Relaxed structures from a DFT study of F on O's site in amorphous In-Zn oxide (In:Zn = 1:1)

They can include metastable forms and reference structures, such as a clean host or a free molecule. Learned potentials proposed many of the starting structures, and made any amorphous part.

A periodic cell (FIn36O89Zn36, charge +1), relaxed in r2SCAN:
162
Lattice="12.7732 0 0 0 12.7732 0 0 0 12.7732" pbc="T T T"
O 10.923 9.519 0.054
O 2.009 0.339 0.316
O 8.948 5.253 0.306
Zn 9.881 6.959 0.342
O 5.091 8.794 0.278
O 7.211 0.912 0.431
Zn 3.514 11.895 0.371
O 4.167 3.023 0.545
Zn 1.837 9.505 0.493
Zn 6.659 11.832 0.536
O 0.916 7.848 0.588
In 0.156 12.058 0.663
O 11.921 4.173 0.975
O 6.152 5.692 1.13
O 3.132 5.832 1.127
O 8.269 8.019 1.07
In 9.238 9.932 1.125
Zn 9.09 1.074 1.243
Zn 5.758 1.929 1.159
Zn 0.041 2.515 1.163
Zn 12.061 8.689 1.433
O 3.125 10.416 1.579
O 9.236 12 1.699
O 4.486 0.479 1.773
O 0.381 10.354 1.816
O 12.29 0.807 1.873
O 9.243 2.927 1.897
Zn 7.778 4.417 1.895
Zn 4.763 4.55 1.859
O 11.013 7.113 1.919
In 2.675 1.436 2.035
O 1.718 3.277 2
Zn 1.965 7.053 2.072
Zn 6.989 7.059 2.292
In 4.927 9.588 2.272
Zn 11.945 5.413 2.406
O 6.468 11.142 2.451
O 6.257 3.177 2.602
O 0.816 5.956 3.235
O 5.46 7.86 3.206
O 9.421 9.522 3.325
Zn 5.055 12.305 3.345
O 8.13 5.91 3.434
In 1.95 10.537 3.394
O 2.227 8.367 3.542
In 8.43 11.435 3.493
O 1.873 0.126 3.624
O 4.134 4.787 3.728
In 9.934 7.132 3.738
In 10.081 3.123 3.796
In 2.053 4.402 3.859
O 4.034 10.729 3.933
In 12.466 0.219 3.957
F 3.146 2.352 4.104
O 10.857 5.027 4.077
In 5.23 2.897 4.349
O 10.557 12.109 4.338
O 11.707 8.198 4.38
O 11.746 2.092 4.479
In 4.212 6.911 4.556
In 11.03 10.092 4.747
O 0.267 10.958 4.696
O 4.984 0.717 4.871
In 0.788 7.451 4.911
O 8.754 2.09 4.989
Zn 7.757 5.833 5.426
O 8.046 11.886 5.412
O 2.473 6.25 5.483
In 2.715 0.705 5.6
O 1.366 3.682 5.648
Zn 9.619 0.466 5.659
O 5.873 6.335 5.768
O 9.482 6.741 5.805
Zn 4.253 10.424 5.773
Zn 6.31 12.586 5.981
Zn 10.892 5.364 6.113
O 4.17 8.506 6.199
Zn 7.625 2.876 6.294
O 5.533 3.191 6.299
O 0.65 0.764 6.447
In 12.517 2.649 6.367
O 2.766 11.523 6.505
O 12.591 6.269 6.608
O 10.036 9.841 6.644
O 5.953 10.711 6.572
Zn 0.876 10.915 6.554
O 0.989 8.885 6.699
Zn 8.027 10.342 6.76
Zn 5.902 7.978 6.89
O 7.705 4.647 7.023
O 10.893 3.682 7.106
In 1.616 5.176 7.125
O 7.035 1.175 7.211
Zn 9.508 7.979 7.279
O 3.38 1.473 7.443
In 5.423 4.998 7.388
O 10.229 0.176 7.475
O 7.608 8.418 7.611
In 2.829 8.589 7.741
Zn 10.748 11.097 7.999
O 3.399 4.645 8.142
In 12.623 7.796 8.115
In 5.32 1.794 8.242
O 12.713 11.218 8.229
Zn 0.178 0.461 8.383
O 0.823 3.505 8.398
Zn 3.079 12.225 8.353
In 8.47 0.502 8.525
Zn 5.827 10.747 8.493
O 7.796 11.277 8.492
Zn 2.641 2.812 8.642
O 1.821 6.92 8.562
O 5.198 6.857 8.577
O 10.692 7.528 8.779
O 4.92 12.43 8.815
Zn 10.518 2.969 8.854
Zn 7.805 4.177 8.957
O 5.848 3.735 9.063
O 3.001 10.088 9.127
O 8.716 2.486 9.351
O 1.71 0.02 9.632
O 11.815 1.577 9.576
In 7.076 7.585 9.56
In 3.448 6.078 9.741
O 8.297 5.77 9.907
O 10.381 10.811 9.921
O 5.984 9.551 9.994
Zn 10.207 6.025 10.108
O 0.142 8.781 10.115
In 1.025 10.792 10.102
O 6.131 1.455 10.344
O 3.38 2.253 10.361
In 0.118 3.581 10.373
In 8.228 10.632 10.419
O 10.896 4.187 10.529
O 8.718 12.756 10.596
O 8.654 8.585 10.67
Zn 5.158 12.689 10.683
In 10.811 0.163 10.822
In 10.789 8.906 10.754
In 5.106 3.232 11.109
O 1.325 5.246 11.056
In 4.145 9.592 11.072
Zn 2.021 1.128 11.232
O 3.148 7.653 11.178
In 7.952 1.814 11.363
O 4.083 5.018 11.406
O 6.356 6.985 11.444
In 0.728 7.175 11.408
O 12.457 11.925 11.486
O 11.22 6.954 11.559
O 2.321 10.527 11.746
Zn 7.429 5.432 11.847
O 0.967 2.653 12.044
O 6.993 3.554 12
O 5.03 11.498 12.062
O 9.998 1.685 12.251
Zn 7.042 8.591 12.384
O 7.741 10.47 12.466
In 10.263 3.735 12.658
In 2.414 4.182 12.691
In 4.619 6.738 12.652

A periodic cell (FIn36O89Zn36, charge +1), relaxed in HSE06:
162
Lattice="12.7732 0 0 0 12.7732 0 0 0 12.7732" pbc="T T T"
O 10.889 9.489 0.056
O 2.017 0.344 0.308
O 8.967 5.26 0.31
O 5.072 8.783 0.294
O 7.177 0.924 0.413
Zn 9.877 6.98 0.354
Zn 3.518 11.898 0.386
O 4.233 3.079 0.453
Zn 1.839 9.513 0.499
Zn 6.664 11.828 0.541
O 0.92 7.855 0.571
In 0.184 12.062 0.643
O 11.889 4.14 0.997
Zn 0.083 2.531 1.127
O 6.162 5.697 1.134
O 3.144 5.832 1.097
O 8.254 8.044 1.071
In 9.225 9.942 1.122
Zn 9.033 1.09 1.241
Zn 5.717 1.927 1.162
Zn 12.061 8.685 1.411
O 3.117 10.426 1.593
O 9.169 12.005 1.705
O 4.432 0.513 1.802
Zn 4.767 4.554 1.849
O 0.374 10.37 1.796
O 12.378 0.806 1.873
O 9.221 2.929 1.927
Zn 7.773 4.426 1.908
O 11.01 7.112 1.935
O 1.767 3.25 1.995
In 2.588 1.366 2.099
Zn 1.951 7.031 2.052
Zn 6.981 7.072 2.297
In 4.901 9.574 2.279
Zn 11.933 5.404 2.407
O 6.43 11.129 2.452
O 6.227 3.169 2.61
O 0.816 5.935 3.224
O 5.423 7.85 3.213
O 9.412 9.538 3.315
Zn 5.01 12.287 3.342
O 8.132 5.937 3.443
In 1.922 10.518 3.395
O 2.149 8.379 3.511
In 8.397 11.41 3.492
O 1.855 0.094 3.671
O 4.114 4.769 3.723
In 10.09 3.1 3.803
In 2.048 4.394 3.846
In 9.946 7.102 3.752
In 12.445 0.196 3.941
O 4.003 10.704 3.938
O 10.848 5.003 4.082
F 3.108 2.334 4.154
In 5.194 2.875 4.338
O 10.55 12.096 4.322
O 11.686 8.192 4.402
O 11.754 2.066 4.474
In 4.23 6.875 4.579
In 11.007 10.085 4.744
O 0.241 10.953 4.695
O 4.967 0.7 4.869
In 0.774 7.447 4.894
O 8.774 2.093 5.005
Zn 7.768 5.837 5.442
O 8.029 11.876 5.396
O 2.467 6.271 5.459
Zn 9.608 0.445 5.649
In 2.724 0.682 5.637
O 1.338 3.73 5.636
O 5.875 6.323 5.777
O 9.496 6.732 5.814
Zn 4.26 10.407 5.773
Zn 6.304 12.587 5.988
Zn 10.912 5.358 6.121
O 4.164 8.493 6.229
In 12.533 2.649 6.344
Zn 7.613 2.859 6.293
O 5.553 3.187 6.261
O 0.679 0.794 6.483
O 2.762 11.51 6.522
O 12.61 6.278 6.608
O 10.033 9.851 6.639
O 5.945 10.718 6.587
Zn 0.863 10.919 6.552
O 0.964 8.887 6.696
Zn 8.017 10.345 6.775
Zn 5.893 7.951 6.923
O 7.706 4.634 7.024
O 10.937 3.673 7.112
In 1.63 5.195 7.114
O 7.024 1.164 7.23
Zn 9.512 7.988 7.277
O 3.405 1.481 7.45
In 5.449 4.966 7.377
O 10.206 0.169 7.472
O 7.61 8.42 7.617
In 2.792 8.629 7.724
Zn 10.752 11.104 8.004
O 3.418 4.68 8.11
In 12.634 7.786 8.115
O 12.719 11.228 8.238
In 5.324 1.77 8.272
Zn 0.202 0.468 8.405
O 0.851 3.54 8.42
Zn 3.083 12.203 8.374
In 8.471 0.504 8.526
O 1.843 6.937 8.548
Zn 5.836 10.751 8.512
O 7.797 11.282 8.514
Zn 2.669 2.846 8.632
O 5.263 6.817 8.584
O 10.715 7.527 8.768
O 4.917 12.423 8.84
Zn 10.539 2.954 8.856
O 5.849 3.708 9.042
Zn 7.808 4.176 8.964
O 2.977 10.089 9.129
O 8.73 2.48 9.34
O 11.824 1.573 9.591
In 7.095 7.591 9.571
O 1.719 0.009 9.656
In 3.499 6.121 9.699
O 8.31 5.779 9.899
O 10.393 10.803 9.927
O 5.957 9.532 9.999
Zn 10.218 6.026 10.108
O 0.146 8.777 10.114
In 1.019 10.793 10.107
O 3.413 2.265 10.345
O 6.14 1.454 10.351
In 0.135 3.622 10.373
In 8.266 10.64 10.42
O 10.915 4.185 10.537
O 8.665 8.6 10.649
O 8.745 12.766 10.589
In 10.793 8.902 10.748
Zn 5.166 12.696 10.702
In 10.817 0.184 10.827
In 5.129 3.255 11.099
O 1.31 5.264 11.09
In 4.136 9.592 11.071
Zn 2.051 1.155 11.223
O 3.177 7.659 11.155
In 7.954 1.814 11.35
O 4.094 5.043 11.352
In 0.726 7.182 11.404
O 6.374 6.999 11.451
O 12.431 11.914 11.494
O 11.225 6.966 11.554
O 2.315 10.517 11.74
Zn 7.459 5.449 11.842
O 7.032 3.572 11.932
O 0.999 2.682 12.023
O 5.022 11.498 12.073
O 9.98 1.698 12.259
Zn 7.022 8.616 12.388
O 7.75 10.482 12.449
In 4.632 6.734 12.629
In 10.253 3.736 12.658
In 2.463 4.186 12.652

A periodic cell (FIn36O89Zn36, charge -1), relaxed in r2SCAN:
162
Lattice="12.7732 0 0 0 12.7732 0 0 0 12.7732" pbc="T T T"
O 10.927 9.552 0.032
O 5.056 8.81 0.238
O 1.98 0.353 0.343
Zn 3.484 11.918 0.343
O 8.966 5.295 0.381
Zn 9.907 6.991 0.372
O 7.114 1.018 0.503
O 4.294 3.067 0.478
O 0.923 7.843 0.548
Zn 1.812 9.51 0.49
Zn 6.624 11.908 0.56
In 0.128 12.083 0.684
O 8.272 8.107 0.938
O 11.922 4.204 0.965
O 3.098 5.795 1.015
O 6.181 5.661 1.139
In 9.232 9.992 1.083
Zn 0.04 2.554 1.201
Zn 9.034 1.121 1.266
Zn 12.064 8.694 1.4
Zn 5.686 1.957 1.473
O 3.077 10.444 1.56
Zn 4.681 4.597 1.748
O 9.192 12.045 1.697
O 4.426 0.395 1.774
O 0.352 10.356 1.807
O 12.313 0.828 1.914
O 9.26 2.941 1.883
O 11.066 7.131 1.93
O 1.782 3.24 1.976
Zn 1.917 6.965 2.027
In 2.639 1.373 2.143
Zn 6.93 7.235 2.147
Zn 7.985 4.702 2.156
In 4.884 9.64 2.228
Zn 11.888 5.356 2.469
O 6.452 11.163 2.46
O 5.366 7.876 3.092
O 0.817 5.874 3.236
O 8.179 6.399 3.306
O 9.481 9.569 3.281
In 1.914 10.509 3.394
Zn 5.013 12.301 3.398
O 2.162 8.331 3.481
In 8.441 11.45 3.504
O 4.174 4.858 3.614
O 1.849 0.096 3.673
In 9.974 7.251 3.762
In 9.822 3.108 3.912
In 2.128 4.344 3.854
O 3.985 10.664 3.923
In 12.459 0.271 4.008
In 5.587 3.024 4.022
O 7.582 3.986 4.035
F 3.201 2.332 4.146
O 10.754 4.995 4.06
O 10.573 12.084 4.337
O 11.735 8.204 4.429
O 11.666 2.133 4.468
In 4.22 6.913 4.514
O 0.263 10.959 4.71
In 11.056 10.097 4.768
In 0.804 7.393 4.885
O 4.88 0.436 5.054
O 8.782 1.798 5.088
Zn 7.739 5.658 5.203
O 2.492 6.206 5.451
O 8.074 11.719 5.459
In 2.781 0.725 5.631
O 1.354 3.666 5.627
O 5.889 6.341 5.699
Zn 9.685 0.302 5.766
O 9.446 6.674 5.797
Zn 4.245 10.438 5.77
Zn 6.345 12.448 6.017
Zn 7.576 2.85 6.133
O 5.469 3.117 6.107
Zn 10.86 5.342 6.076
O 4.143 8.483 6.169
In 12.487 2.659 6.329
O 0.637 0.77 6.428
O 2.752 11.507 6.54
O 12.587 6.242 6.584
O 5.956 10.539 6.597
Zn 0.88 10.91 6.556
O 0.974 8.871 6.683
O 10.092 9.769 6.673
Zn 5.915 7.955 6.842
Zn 8.05 10.229 6.801
O 7.653 4.573 7.026
O 10.88 3.684 7.113
In 1.614 5.152 7.103
O 7.031 1.113 7.175
In 5.447 4.92 7.248
Zn 9.501 7.872 7.272
O 3.321 1.476 7.545
O 10.267 0.099 7.577
O 7.626 8.377 7.619
In 2.816 8.604 7.713
Zn 10.764 11.016 8.04
In 5.32 1.789 8.097
O 3.41 4.638 8.082
In 12.618 7.769 8.09
O 12.726 11.219 8.238
Zn 0.164 0.473 8.364
O 0.807 3.515 8.395
Zn 3.07 12.22 8.372
In 8.454 0.503 8.513
O 5.245 6.814 8.522
O 1.832 6.915 8.535
Zn 5.824 10.698 8.499
O 7.794 11.259 8.485
Zn 2.64 2.858 8.719
O 10.7 7.498 8.787
O 4.93 12.399 8.775
Zn 10.477 2.985 8.853
O 5.785 3.682 8.989
Zn 7.759 4.159 8.951
O 2.986 10.081 9.129
O 8.695 2.462 9.347
In 7.082 7.536 9.543
O 1.701 0.032 9.648
O 11.803 1.589 9.565
In 3.516 6.082 9.656
O 8.294 5.761 9.898
O 5.97 9.519 10.012
O 10.396 10.803 9.957
Zn 10.191 6.002 10.133
O 0.141 8.771 10.098
In 0.998 10.799 10.104
O 6.081 1.444 10.329
In 0.074 3.572 10.364
In 8.242 10.643 10.409
O 3.184 2.483 10.557
O 10.855 4.169 10.552
O 8.643 8.601 10.648
Zn 5.192 12.637 10.641
O 8.697 12.758 10.592
In 10.795 0.193 10.819
In 10.787 8.878 10.75
O 1.317 5.214 11.016
In 5.132 3.23 11.078
O 3.134 7.646 11.119
In 4.112 9.597 11.053
Zn 1.927 1.122 11.261
O 4.138 5.054 11.336
In 7.915 1.802 11.372
In 0.775 7.157 11.369
O 6.36 7.003 11.45
O 12.454 11.972 11.494
O 11.224 6.949 11.562
O 2.293 10.53 11.736
O 7.058 3.613 11.81
Zn 7.427 5.471 11.949
O 5.005 11.495 12.049
O 0.851 2.63 12.06
O 9.962 1.673 12.25
Zn 7.01 8.676 12.295
O 7.712 10.561 12.447
In 2.462 4.07 12.53
In 4.596 6.753 12.602
In 10.229 3.72 12.72

A periodic cell (FIn36O89Zn36, charge -1), relaxed in HSE06:
162
Lattice="12.7732 0 0 0 12.7732 0 0 0 12.7732" pbc="T T T"
O 10.89 9.532 0.031
O 5.021 8.812 0.238
O 1.993 0.372 0.35
O 4.311 3.105 0.421
O 8.965 5.271 0.424
Zn 9.887 6.995 0.376
Zn 3.492 11.929 0.372
O 7.103 1.031 0.491
O 0.915 7.855 0.526
Zn 1.806 9.523 0.503
Zn 6.628 11.909 0.572
In 0.16 12.099 0.67
O 8.242 8.115 0.927
O 11.899 4.188 0.975
O 3.062 5.79 0.951
O 6.099 5.724 1.074
In 9.208 9.984 1.07
Zn 0.08 2.574 1.191
Zn 9.008 1.117 1.263
Zn 12.055 8.694 1.372
Zn 5.658 1.974 1.458
O 3.071 10.453 1.571
Zn 4.637 4.627 1.716
O 9.126 12.026 1.703
O 4.407 0.417 1.802
O 0.343 10.379 1.788
O 12.337 0.828 1.897
O 9.304 2.914 1.927
O 11.05 7.133 1.939
O 1.793 3.206 2.025
Zn 1.885 6.939 2.002
Zn 6.905 7.204 2.139
In 2.615 1.349 2.195
Zn 8.14 4.68 2.245
In 4.859 9.618 2.232
Zn 11.875 5.359 2.469
O 6.419 11.137 2.461
O 5.345 7.871 3.107
O 0.812 5.858 3.234
O 8.182 6.411 3.301
O 9.47 9.558 3.275
O 2.085 8.342 3.442
In 1.891 10.495 3.393
Zn 4.973 12.273 3.404
In 8.407 11.401 3.499
O 4.146 4.879 3.597
O 1.833 0.068 3.694
In 9.966 7.265 3.763
In 9.89 3.054 3.941
In 2.122 4.335 3.853
O 3.954 10.62 3.924
In 12.447 0.237 3.964
In 5.604 3.093 3.984
O 7.607 3.991 4.066
O 10.746 4.961 4.057
F 3.179 2.304 4.206
O 10.569 12.064 4.31
O 11.717 8.204 4.438
O 11.71 2.084 4.491
In 4.233 6.901 4.537
O 0.244 10.958 4.71
In 11.043 10.092 4.769
In 0.79 7.392 4.865
O 4.842 0.325 5.098
O 8.817 1.802 5.113
Zn 7.757 5.656 5.228
O 2.484 6.241 5.435
O 8.066 11.698 5.44
O 1.332 3.719 5.626
Zn 9.678 0.263 5.75
In 2.791 0.696 5.667
O 5.889 6.331 5.706
O 9.464 6.671 5.789
Zn 4.262 10.442 5.767
Zn 6.352 12.427 6.044
Zn 7.574 2.847 6.118
O 5.49 3.112 6.061
Zn 10.885 5.336 6.067
O 4.139 8.48 6.195
In 12.527 2.647 6.335
O 0.69 0.79 6.487
O 12.601 6.257 6.581
O 5.964 10.516 6.618
Zn 0.863 10.93 6.559
O 2.746 11.482 6.567
O 0.943 8.884 6.682
O 10.097 9.778 6.67
Zn 8.051 10.223 6.82
Zn 5.91 7.935 6.87
O 7.651 4.561 7.039
O 10.927 3.673 7.107
In 1.625 5.181 7.093
O 7.034 1.1 7.184
In 5.468 4.889 7.231
Zn 9.509 7.873 7.269
O 10.249 0.088 7.569
O 3.349 1.481 7.564
O 7.636 8.37 7.629
In 2.779 8.661 7.687
O 3.425 4.676 8.047
In 5.334 1.76 8.106
In 12.629 7.766 8.088
Zn 10.772 11.023 8.051
O 12.734 11.231 8.259
Zn 0.204 0.48 8.404
O 0.83 3.545 8.408
Zn 3.079 12.201 8.394
In 8.463 0.503 8.512
O 5.306 6.781 8.52
O 1.856 6.946 8.511
Zn 5.838 10.686 8.519
O 7.8 11.264 8.506
Zn 2.668 2.897 8.703
Zn 10.488 2.975 8.844
O 10.725 7.499 8.776
O 4.939 12.388 8.789
O 5.773 3.65 8.961
Zn 7.751 4.159 8.974
O 2.964 10.085 9.137
O 8.703 2.453 9.336
O 11.81 1.589 9.578
In 3.562 6.13 9.602
In 7.113 7.523 9.552
O 1.723 0.023 9.682
O 8.311 5.771 9.875
O 5.943 9.506 10.029
O 10.409 10.796 9.968
Zn 10.193 6.001 10.136
O 0.141 8.767 10.101
In 0.992 10.801 10.116
O 6.077 1.448 10.341
In 0.078 3.599 10.356
In 8.279 10.652 10.411
O 3.181 2.533 10.56
O 10.865 4.162 10.557
O 8.651 8.618 10.631
Zn 5.204 12.633 10.649
O 8.721 12.768 10.586
In 10.787 8.869 10.747
In 10.799 0.215 10.827
O 1.29 5.237 11.008
In 5.145 3.253 11.051
O 3.136 7.656 11.087
In 4.097 9.607 11.055
Zn 1.947 1.15 11.267
O 4.146 5.081 11.271
In 7.91 1.802 11.36
O 6.363 7.016 11.439
In 0.795 7.173 11.357
O 12.433 11.976 11.505
O 11.207 6.956 11.564
O 7.079 3.63 11.733
O 2.281 10.523 11.736
O 0.869 2.666 12.046
Zn 7.369 5.479 12.057
O 4.995 11.505 12.062
O 9.938 1.688 12.252
Zn 6.978 8.698 12.279
In 2.499 4.082 12.434
O 7.711 10.572 12.428
In 4.577 6.767 12.563
In 10.231 3.718 12.716
